Relaxed structures: Fm-3m NbN(100) on I4/mmm K2UO4(001)

2 cells of NbN(100) on 1 of K2UO4(001), with [010] along [010]; the film is strained by −2.1% and −2.1% in the plane and +1.0% along its normal. The learned potential PET-MAD placed the film on the substrate, for up to three pairs of terminations. DFT then relaxed up to 6 Å on each side of the interface, with the rest of the substrate held and the rest of the film rigid, and the same atoms of each slab alone.

The interface (6 K, 12 N, 12 Nb, 12 O and 3 U atoms), relaxed in r2SCAN+rVV10:
45
Lattice="4.3129 0 0 0 4.3129 0 0 0 44.8" pbc="T T F"
K 2.154 2.157 7.048
O 4.308 0.007 7.099
O 2.152 0.001 9.004
U 4.309 0.004 9.016
O 4.304 2.16 9.01
O 4.309 0.005 10.946
K 2.156 2.163 11.013
K 0 0 13.564
O 2.156 2.156 13.623
O 2.156 0 15.559
O 0 2.156 15.559
U 2.156 2.156 15.559
O 2.156 2.156 17.496
K 0 0 17.555
K 2.17 2.154 20.116
O 0.015 4.311 20.223
O 2.172 0.003 22.172
O 0.014 2.154 22.172
U 0.016 4.311 22.168
K 2.162 2.178 23.853
O 0.025 4.29 24.235
N 0.044 2.107 26.3
N 2.19 4.221 26.287
Nb 0.034 4.261 26.38
Nb 2.204 2.04 26.73
Nb 2.208 0.055 28.561
Nb 0.018 2.039 28.578
N 0.052 4.186 28.71
N 2.175 2.214 28.796
N 0.027 1.99 30.84
N 2.207 0.046 30.852
Nb 2.184 2.2 30.992
Nb 0.05 4.147 30.977
Nb 0.041 2.142 33.127
N 2.196 2.141 33.129
N 0.04 4.297 33.129
Nb 2.197 4.298 33.127
N 0.044 2.142 35.302
N 2.201 4.298 35.302
Nb 2.201 2.143 35.514
Nb 0.045 4.299 35.514
Nb 0.051 2.14 37.446
Nb 2.208 4.296 37.446
N 2.208 2.141 37.742
N 0.052 4.298 37.742

The strained slab of Fm-3m NbN(100) alone (12 N and 12 Nb atoms), relaxed in r2SCAN+rVV10:
24
Lattice="4.3129 0 0 0 4.3129 0 0 0 25.6" pbc="T T F"
N 0.138 2.054 7.028
N 2.295 4.229 7.027
Nb 2.295 2.086 7.41
Nb 0.138 4.198 7.409
Nb 0.136 2.144 9.354
Nb 2.293 4.137 9.354
N 2.293 1.98 9.523
N 0.137 4.301 9.523
N 0.138 2.159 11.613
N 2.29 4.125 11.615
Nb 0.134 0.011 11.78
Nb 2.295 1.96 11.778
Nb 0.129 2.058 13.909
N 2.284 2.057 13.91
N 0.128 4.213 13.91
Nb 2.285 4.214 13.909
N 0.132 2.058 16.083
N 2.289 4.214 16.083
Nb 2.289 2.059 16.295
Nb 0.133 4.215 16.295
Nb 0.139 2.056 18.227
Nb 2.296 4.212 18.227
N 2.296 2.057 18.523
N 0.14 4.213 18.523
